Relaxed structures from a DFT study of the reaction O-SiHMe2* + H2O → O-SiMe2(OH)* + H2 (co-reactant's ligand exchange; following O-H* + SiH2Me2 → O-SiHMe2* + H2; the grafted Si is bonded to one O of the surface) on amorphous SiO2 with 4.1 OH per nm²

They can include metastable forms and reference structures, such as a clean host or a free molecule. Learned potentials proposed many of the starting structures, and made any amorphous part.

A slab (C2H18O60Si30), relaxed in r2SCAN+rVV10 with the first 34 atoms held:
110
Lattice="12.0481 0 0 -0.1842 12.0409 0 0 0 25" pbc="T T F"
H 6.495 8.504 6
H 1.397 2.37 6.221
H 5.891 4.253 6.189
H 11.44 11.547 6.236
O 0.269 11.59 6.618
O 0.771 2.226 6.933
O 8.161 3.645 7.092
H 10.634 4.226 7.212
Si 6.606 3.958 7.436
Si 6.571 8.685 7.449
Si 0.771 0.764 7.654
O 7.192 10.182 7.744
H 2.94 4.14 7.884
Si 9.444 3.98 8.027
O 5.941 2.668 8.148
O 7.549 7.546 8.092
O 5.076 8.57 8.086
O 2.237 0.405 8.21
O 6.488 5.182 8.481
O 9.145 0.083 8.704
O 11.695 0.874 8.784
O 9.067 5.368 8.81
O 3.884 10.753 8.875
O 9.703 2.679 8.951
Si 7.654 6.183 8.968
Si 7.948 10.878 9
Si 3.326 0.06 9.346
Si 10.2 1.178 9.301
Si 4.285 9.267 9.312
O 8.806 9.659 9.647
O 2.968 8.441 9.835
O 6.863 11.426 10.101
O 5.329 9.28 10.562
O 2.308 11.819 10.685
Si 3.018 4.295 9.331
O 3.011 5.891 9.459
O 4.469 1.166 9.661
Si 5.368 2.515 9.671
O 4.389 3.75 9.987
O 1.814 3.589 10.161
O 7.323 6.417 10.537
Si 2.852 7.02 10.572
O 6.527 2.62 10.815
O 10.355 1.096 10.901
Si 9.198 9.472 11.214
O 1.41 6.783 11.282
O 11.732 3.281 11.549
O 10.686 9.993 11.496
O 4.135 7.029 11.577
Si 1.3 3.31 11.673
O 9.004 7.958 11.711
Si 7.111 11.491 11.705
O 9.043 3.185 11.763
Si 10.451 2.368 11.907
Si 4.963 8.4 11.91
O 7.973 0.862 12.035
Si 7.614 2.434 12.011
Si 7.658 7.082 11.965
Si 2.011 0.279 12.14
O 8.181 10.36 12.102
O 1.945 1.913 12.228
O 0.337 11.78 12.379
O 6.41 7.998 12.488
O 1.694 4.569 12.653
Si 1.182 6.119 12.749
O 5.869 11.328 12.729
Si 11.427 10.567 12.81
O 3.972 9.256 12.852
O 7.944 6.055 13.173
O 2.768 11.623 13.267
O 10.717 1.831 13.396
O 11.718 6.132 13.355
O 0.233 9.309 13.36
O 7.152 2.757 13.528
O 1.967 7.172 13.719
O 10.365 11.216 13.872
Si 3.375 10.276 13.957
Si 1.173 8.452 14.371
Si 5.958 11.286 14.382
Si 10.322 0.69 14.47
H 8.027 10.437 14.549
Si 8.239 6.476 14.731
O 8.772 0.939 14.832
Si 11.193 6.604 14.841
O 9.706 7.201 14.754
Si 7.41 1.854 14.883
O 2.283 9.501 14.883
O 7.132 10.264 14.864
O 4.575 10.686 14.938
O 6.247 0.735 14.957
H 7.034 8.357 15.133
O 7.11 7.418 15.362
O 0.151 7.756 15.425
H 2.387 0.87 15.505
H 0.461 3.058 15.647
O 8.351 5.129 15.638
O 11.269 0.853 15.751
H 11.734 4.591 15.777
O 11.103 5.321 15.843
H 9.262 4.965 15.936
H 7.557 3.713 16.063
O 7.341 2.767 16.187
C 1.976 0.969 16.511
Si 0.332 1.817 16.489
H 1.706 12.008 16.94
H 2.699 1.528 17.108
H 10.74 2.704 18.099
C 11.743 2.275 18.164
H 0.345 3.003 18.654
H 11.686 1.392 18.804

A slab (C2H18O61Si30), relaxed in r2SCAN+rVV10 with the first 34 atoms held:
111
Lattice="12.0481 0 0 -0.1842 12.0409 0 0 0 25" pbc="T T F"
H 6.495 8.504 6
H 1.397 2.37 6.221
H 5.891 4.253 6.189
H 11.44 11.547 6.236
O 0.269 11.59 6.618
O 0.771 2.226 6.933
O 8.161 3.645 7.092
H 10.634 4.226 7.212
Si 6.606 3.958 7.436
Si 6.571 8.685 7.449
Si 0.771 0.764 7.654
O 7.192 10.182 7.744
H 2.94 4.14 7.884
Si 9.444 3.98 8.027
O 5.941 2.668 8.148
O 7.549 7.546 8.092
O 5.076 8.57 8.086
O 2.237 0.405 8.21
O 6.488 5.182 8.481
O 9.145 0.083 8.704
O 11.695 0.874 8.784
O 9.067 5.368 8.81
O 3.884 10.753 8.875
O 9.703 2.679 8.951
Si 7.654 6.183 8.968
Si 7.948 10.878 9
Si 3.326 0.06 9.346
Si 10.2 1.178 9.301
Si 4.285 9.267 9.312
O 8.806 9.659 9.647
O 2.968 8.441 9.835
O 6.863 11.426 10.101
O 5.329 9.28 10.562
O 2.308 11.819 10.685
Si 3.029 4.301 9.329
O 3.031 5.897 9.452
O 4.468 1.166 9.662
Si 5.371 2.512 9.672
O 4.394 3.749 9.989
O 1.823 3.606 10.166
O 7.321 6.417 10.536
Si 2.859 7.018 10.572
O 6.527 2.612 10.819
O 10.352 1.092 10.899
Si 9.197 9.47 11.214
O 1.42 6.753 11.276
O 11.727 3.28 11.525
O 10.683 9.994 11.498
O 4.139 7.031 11.58
Si 1.291 3.313 11.665
O 9.005 7.955 11.707
Si 7.111 11.491 11.706
O 9.04 3.185 11.757
Si 10.448 2.369 11.899
Si 4.967 8.403 11.913
O 7.976 0.859 12.04
Si 7.615 2.431 12.015
Si 7.66 7.079 11.966
Si 2.006 0.278 12.139
O 8.178 10.356 12.102
O 1.936 1.917 12.237
O 0.331 11.786 12.371
O 6.414 8 12.488
O 1.669 4.552 12.682
O 5.868 11.333 12.729
Si 1.172 6.119 12.754
Si 11.425 10.572 12.811
O 3.976 9.262 12.852
O 7.943 6.05 13.171
O 11.707 6.153 13.344
O 2.762 11.625 13.269
O 10.727 1.835 13.384
O 0.243 9.32 13.354
O 7.159 2.757 13.531
O 1.964 7.173 13.715
O 10.368 11.226 13.875
Si 3.376 10.278 13.959
Si 1.171 8.455 14.371
Si 5.964 11.287 14.382
Si 10.341 0.704 14.471
H 8.025 10.413 14.527
Si 8.243 6.471 14.73
O 9.698 7.219 14.742
H 1.205 3.159 14.793
Si 11.183 6.609 14.842
O 8.797 0.965 14.85
Si 7.422 1.862 14.892
O 2.287 9.499 14.883
O 7.133 10.258 14.86
O 4.574 10.7 14.937
O 6.267 0.733 14.96
H 7.025 8.337 15.141
O 7.101 7.397 15.362
O 0.143 7.767 15.419
H 2.39 0.704 15.592
O 0.631 3.204 15.563
O 8.379 5.123 15.631
O 11.321 0.87 15.727
H 11.736 4.573 15.722
O 11.102 5.324 15.822
H 9.305 4.968 15.903
H 7.577 3.719 16.073
O 7.331 2.778 16.192
Si 0.386 1.823 16.472
C 1.972 0.887 16.586
H 1.644 11.956 17.063
H 2.721 1.438 17.157
H 10.778 2.942 17.89
C 11.723 2.421 18.062
H 0.353 3.109 18.569
H 11.519 1.586 18.734

A slab (C2H18O61Si30), relaxed in r2SCAN+rVV10 with the first 34 atoms held:
111
Lattice="12.0481 0 0 -0.1842 12.0409 0 0 0 25" pbc="T T F"
H 6.495 8.504 6
H 1.397 2.37 6.221
H 5.891 4.253 6.189
H 11.44 11.547 6.236
O 0.269 11.59 6.618
O 0.771 2.226 6.933
O 8.161 3.645 7.092
H 10.634 4.226 7.212
Si 6.606 3.958 7.436
Si 6.571 8.685 7.449
Si 0.771 0.764 7.654
O 7.192 10.182 7.744
H 2.94 4.14 7.884
Si 9.444 3.98 8.027
O 5.941 2.668 8.148
O 7.549 7.546 8.092
O 5.076 8.57 8.086
O 2.237 0.405 8.21
O 6.488 5.182 8.481
O 9.145 0.083 8.704
O 11.695 0.874 8.784
O 9.067 5.368 8.81
O 3.884 10.753 8.875
O 9.703 2.679 8.951
Si 7.654 6.183 8.968
Si 7.948 10.878 9
Si 3.326 0.06 9.346
Si 10.2 1.178 9.301
Si 4.285 9.267 9.312
O 8.806 9.659 9.647
O 2.968 8.441 9.835
O 6.863 11.426 10.101
O 5.329 9.28 10.562
O 2.308 11.819 10.685
Si 3.011 4.3 9.332
O 3.003 5.894 9.476
O 4.472 1.166 9.664
Si 5.364 2.52 9.669
O 4.383 3.751 9.986
O 1.807 3.59 10.157
O 7.338 6.415 10.543
Si 2.841 7.026 10.588
O 6.531 2.647 10.81
O 10.361 1.089 10.899
Si 9.201 9.475 11.212
O 1.407 6.788 11.308
O 10.703 9.974 11.443
O 11.746 3.264 11.573
O 4.127 7.042 11.592
Si 1.313 3.314 11.678
O 9.006 7.967 11.734
Si 7.118 11.501 11.705
O 9.071 3.189 11.758
Si 10.468 2.349 11.917
Si 4.961 8.41 11.916
O 7.985 0.877 11.995
Si 7.637 2.447 11.982
Si 7.659 7.089 11.972
Si 2.011 0.291 12.134
O 8.19 10.373 12.099
O 1.972 1.921 12.225
O 0.325 11.807 12.325
O 6.41 8.006 12.48
O 1.707 4.569 12.653
Si 11.48 10.54 12.738
O 5.88 11.387 12.748
Si 1.17 6.111 12.775
O 3.996 9.281 12.87
O 7.926 6.075 13.2
O 0.347 9.312 13.237
O 2.742 11.625 13.271
O 10.713 1.786 13.406
O 11.705 6.13 13.368
O 7.206 2.756 13.518
O 1.965 7.148 13.757
O 10.422 11.133 13.829
Si 3.36 10.289 13.966
Si 1.17 8.455 14.348
Si 10.35 0.589 14.429
Si 5.93 11.364 14.4
O 8.764 0.764 14.728
Si 7.512 1.816 14.827
Si 8.14 6.524 14.76
H 8.014 10.731 14.801
Si 11.284 6.495 14.932
O 2.285 9.495 14.89
O 7.123 10.378 14.912
O 4.551 10.755 14.943
O 6.249 0.818 14.99
O 9.709 6.815 14.957
H 7.222 8.66 15.038
O 7.217 7.717 15.284
O 0.068 7.848 15.362
H 1.243 2.944 15.486
O 7.648 5.292 15.738
O 11.215 0.706 15.768
H 7.689 3.726 15.943
O 11.717 5.345 15.949
O 7.78 2.752 16.107
H 11.161 4.57 16.176
H 7.027 5.624 16.395
C 1.211 2.548 16.503
H 1.971 1.768 16.589
H 9.553 2.91 16.67
O 10.508 3.1 16.705
Si 11.591 1.861 16.886
H 1.476 3.363 17.178
C 11.453 1.073 18.55
H 0.083 0.221 18.63
H 10.439 0.709 18.731
H 11.703 1.782 19.341

A slab (C2H18O61Si30), relaxed in r2SCAN+rVV10 with the first 34 atoms held:
111
Lattice="12.0481 0 0 -0.1842 12.0409 0 0 0 25" pbc="T T F"
H 6.495 8.504 6
H 1.397 2.37 6.221
H 5.891 4.253 6.189
H 11.44 11.547 6.236
O 0.269 11.59 6.618
O 0.771 2.226 6.933
O 8.161 3.645 7.092
H 10.634 4.226 7.212
Si 6.606 3.958 7.436
Si 6.571 8.685 7.449
Si 0.771 0.764 7.654
O 7.192 10.182 7.744
H 2.94 4.14 7.884
Si 9.444 3.98 8.027
O 5.941 2.668 8.148
O 7.549 7.546 8.092
O 5.076 8.57 8.086
O 2.237 0.405 8.21
O 6.488 5.182 8.481
O 9.145 0.083 8.704
O 11.695 0.874 8.784
O 9.067 5.368 8.81
O 3.884 10.753 8.875
O 9.703 2.679 8.951
Si 7.654 6.183 8.968
Si 7.948 10.878 9
Si 3.326 0.06 9.346
Si 10.2 1.178 9.301
Si 4.285 9.267 9.312
O 8.806 9.659 9.647
O 2.968 8.441 9.835
O 6.863 11.426 10.101
O 5.329 9.28 10.562
O 2.308 11.819 10.685
Si 3.023 4.298 9.329
O 3.014 5.893 9.461
O 4.467 1.168 9.663
Si 5.369 2.516 9.671
O 4.393 3.754 9.987
O 1.823 3.584 10.158
O 7.337 6.404 10.545
Si 2.848 7.02 10.576
O 6.526 2.629 10.816
O 10.358 1.09 10.898
Si 9.192 9.472 11.217
O 1.409 6.767 11.283
O 11.735 3.273 11.534
O 10.684 9.987 11.489
O 4.129 7.034 11.583
O 9.055 3.193 11.739
Si 1.299 3.309 11.664
O 9.004 7.959 11.72
Si 7.112 11.5 11.706
Si 10.454 2.365 11.898
Si 4.963 8.402 11.911
O 7.983 0.871 12.014
Si 7.629 2.442 11.995
Si 7.662 7.079 11.974
Si 2.005 0.277 12.138
O 8.174 10.363 12.101
O 1.943 1.916 12.247
O 0.326 11.789 12.353
O 6.41 7.998 12.475
O 1.685 4.556 12.662
O 5.866 11.377 12.735
Si 1.165 6.114 12.755
Si 11.445 10.555 12.793
O 3.987 9.268 12.858
O 7.932 6.082 13.215
O 11.702 6.138 13.344
O 0.278 9.312 13.322
O 2.748 11.619 13.274
O 10.711 1.824 13.386
O 7.2 2.769 13.522
O 1.965 7.155 13.724
O 10.399 11.195 13.873
Si 3.369 10.274 13.962
Si 1.168 8.439 14.369
Si 5.938 11.357 14.387
Si 10.344 0.67 14.455
H 1.342 2.921 14.746
H 8.038 10.693 14.725
O 8.772 0.851 14.782
Si 8.17 6.587 14.758
O 9.708 7.084 14.845
Si 7.471 1.853 14.865
Si 11.216 6.529 14.882
O 2.291 9.482 14.886
O 7.141 10.378 14.89
O 4.563 10.733 14.935
O 6.238 0.808 14.966
H 7.174 8.655 15.066
O 7.157 7.706 15.287
O 0.123 7.77 15.405
O 0.769 3.062 15.504
O 11.273 0.855 15.742
H 11.903 4.517 15.675
H 2.309 0.429 15.788
O 7.885 5.336 15.777
O 11.29 5.259 15.852
H 7.746 3.723 15.992
O 7.564 2.774 16.159
Si 0.372 1.775 16.482
H 7.414 5.643 16.558
C 1.865 0.719 16.743
H 2.631 1.248 17.313
H 1.431 11.842 17.279
H 10.801 3.115 17.73
C 11.686 2.531 17.991
H 0.347 3.199 18.482
H 11.385 1.764 18.707

A slab (C2H18O61Si30), relaxed in r2SCAN+rVV10 with the first 34 atoms held:
111
Lattice="12.0481 0 0 -0.1842 12.0409 0 0 0 25" pbc="T T F"
H 6.495 8.504 6
H 1.397 2.37 6.221
H 5.891 4.253 6.189
H 11.44 11.547 6.236
O 0.269 11.59 6.618
O 0.771 2.226 6.933
O 8.161 3.645 7.092
H 10.634 4.226 7.212
Si 6.606 3.958 7.436
Si 6.571 8.685 7.449
Si 0.771 0.764 7.654
O 7.192 10.182 7.744
H 2.94 4.14 7.884
Si 9.444 3.98 8.027
O 5.941 2.668 8.148
O 7.549 7.546 8.092
O 5.076 8.57 8.086
O 2.237 0.405 8.21
O 6.488 5.182 8.481
O 9.145 0.083 8.704
O 11.695 0.874 8.784
O 9.067 5.368 8.81
O 3.884 10.753 8.875
O 9.703 2.679 8.951
Si 7.654 6.183 8.968
Si 7.948 10.878 9
Si 3.326 0.06 9.346
Si 10.2 1.178 9.301
Si 4.285 9.267 9.312
O 8.806 9.659 9.647
O 2.968 8.441 9.835
O 6.863 11.426 10.101
O 5.329 9.28 10.562
O 2.308 11.819 10.685
Si 3.028 4.3 9.329
O 3.03 5.896 9.451
O 4.468 1.166 9.662
Si 5.37 2.513 9.672
O 4.393 3.749 9.989
O 1.822 3.604 10.165
O 7.321 6.417 10.536
Si 2.859 7.017 10.571
O 6.526 2.614 10.818
O 10.353 1.093 10.899
Si 9.197 9.47 11.214
O 1.42 6.754 11.276
O 11.728 3.28 11.528
O 10.684 9.994 11.499
O 4.139 7.03 11.579
Si 1.292 3.312 11.666
O 9.005 7.955 11.707
Si 7.112 11.491 11.706
O 9.041 3.185 11.757
Si 10.448 2.369 11.899
Si 4.967 8.402 11.913
O 7.976 0.86 12.038
Si 7.615 2.432 12.013
Si 7.66 7.08 11.966
Si 2.007 0.277 12.14
O 8.179 10.357 12.101
O 1.937 1.917 12.237
O 0.332 11.784 12.373
O 6.413 7.999 12.488
O 1.674 4.553 12.679
O 5.87 11.333 12.731
Si 1.174 6.119 12.753
Si 11.426 10.57 12.812
O 3.976 9.261 12.851
O 7.945 6.051 13.171
O 11.71 6.149 13.344
O 2.763 11.625 13.269
O 10.724 1.835 13.386
O 0.242 9.317 13.356
O 7.159 2.758 13.529
O 1.967 7.172 13.714
O 10.37 11.224 13.876
Si 3.376 10.277 13.959
Si 1.173 8.452 14.371
Si 5.963 11.289 14.385
Si 10.337 0.702 14.47
H 8.031 10.438 14.569
Si 8.246 6.471 14.729
O 9.703 7.215 14.743
O 8.789 0.953 14.842
H 1.235 3.142 14.835
Si 11.188 6.603 14.843
Si 7.421 1.86 14.888
O 2.288 9.498 14.883
O 7.131 10.263 14.868
O 4.573 10.699 14.937
O 6.261 0.737 14.96
H 7.03 8.339 15.139
O 7.106 7.399 15.363
O 0.147 7.761 15.42
H 2.383 0.686 15.625
O 0.641 3.189 15.59
O 8.38 5.124 15.632
O 11.304 0.873 15.734
H 11.743 4.569 15.73
O 11.106 5.317 15.822
H 9.305 4.966 15.902
H 7.584 3.718 16.068
O 7.343 2.777 16.189
Si 0.374 1.808 16.492
C 1.945 0.849 16.614
H 1.592 11.908 17.061
H 2.689 1.372 17.218
H 10.804 2.996 17.896
C 11.704 2.405 18.079
H 0.362 3.026 18.631
H 11.419 1.563 18.713

A slab (C2H18O61Si30), relaxed in r2SCAN+rVV10 with the first 34 atoms held:
111
Lattice="12.0481 0 0 -0.1842 12.0409 0 0 0 25" pbc="T T F"
H 6.495 8.504 6
H 1.397 2.37 6.221
H 5.891 4.253 6.189
H 11.44 11.547 6.236
O 0.269 11.59 6.618
O 0.771 2.226 6.933
O 8.161 3.645 7.092
H 10.634 4.226 7.212
Si 6.606 3.958 7.436
Si 6.571 8.685 7.449
Si 0.771 0.764 7.654
O 7.192 10.182 7.744
H 2.94 4.14 7.884
Si 9.444 3.98 8.027
O 5.941 2.668 8.148
O 7.549 7.546 8.092
O 5.076 8.57 8.086
O 2.237 0.405 8.21
O 6.488 5.182 8.481
O 9.145 0.083 8.704
O 11.695 0.874 8.784
O 9.067 5.368 8.81
O 3.884 10.753 8.875
O 9.703 2.679 8.951
Si 7.654 6.183 8.968
Si 7.948 10.878 9
Si 3.326 0.06 9.346
Si 10.2 1.178 9.301
Si 4.285 9.267 9.312
O 8.806 9.659 9.647
O 2.968 8.441 9.835
O 6.863 11.426 10.101
O 5.329 9.28 10.562
O 2.308 11.819 10.685
Si 3.011 4.298 9.332
O 3.002 5.893 9.474
O 4.472 1.166 9.664
Si 5.364 2.519 9.669
O 4.384 3.752 9.986
O 1.809 3.583 10.154
O 7.339 6.416 10.543
Si 2.84 7.025 10.586
O 6.531 2.644 10.809
O 10.359 1.089 10.899
Si 9.199 9.476 11.213
O 1.404 6.79 11.302
O 10.699 9.979 11.451
O 11.746 3.261 11.569
O 4.126 7.04 11.59
Si 1.314 3.31 11.676
O 9.005 7.968 11.734
Si 7.115 11.501 11.706
O 9.07 3.189 11.755
Si 10.467 2.35 11.915
Si 4.96 8.408 11.914
O 7.981 0.876 12.003
Si 7.636 2.447 11.982
Si 7.66 7.09 11.972
Si 2.009 0.288 12.135
O 8.186 10.372 12.099
O 1.972 1.919 12.226
O 0.323 11.806 12.328
O 6.408 8.003 12.481
O 1.709 4.569 12.646
Si 11.473 10.545 12.746
O 5.874 11.385 12.745
Si 1.167 6.109 12.766
O 3.994 9.276 12.87
O 7.932 6.076 13.2
O 0.331 9.314 13.253
O 2.739 11.618 13.271
O 10.709 1.793 13.406
O 11.702 6.125 13.357
O 7.204 2.762 13.516
O 1.96 7.146 13.75
O 10.418 11.147 13.837
Si 3.356 10.282 13.966
Si 10.349 0.603 14.437
Si 1.162 8.448 14.351
Si 5.924 11.365 14.396
O 8.764 0.781 14.744
Si 7.502 1.823 14.827
Si 8.141 6.514 14.763
H 8.012 10.756 14.811
Si 11.295 6.463 14.93
O 2.282 9.485 14.889
O 7.126 10.389 14.91
O 4.548 10.751 14.941
O 6.242 0.821 14.981
O 9.715 6.748 14.986
H 7.252 8.672 15.023
O 7.248 7.733 15.281
O 0.064 7.826 15.363
O 7.594 5.297 15.731
O 11.22 0.722 15.772
H 1.313 2.904 15.824
H 7.643 3.736 15.947
O 11.759 5.3 15.92
O 7.75 2.763 16.109
H 11.187 4.542 16.164
H 6.948 5.64 16.357
H 9.501 2.947 16.652
O 10.461 3.107 16.704
C 1.15 2.476 16.816
H 1.875 1.672 16.963
Si 11.48 1.83 16.969
H 1.353 3.259 17.548
H 10.055 0.679 18.608
C 11.098 1.003 18.577
H 11.724 0.12 18.722
H 11.266 1.679 19.417
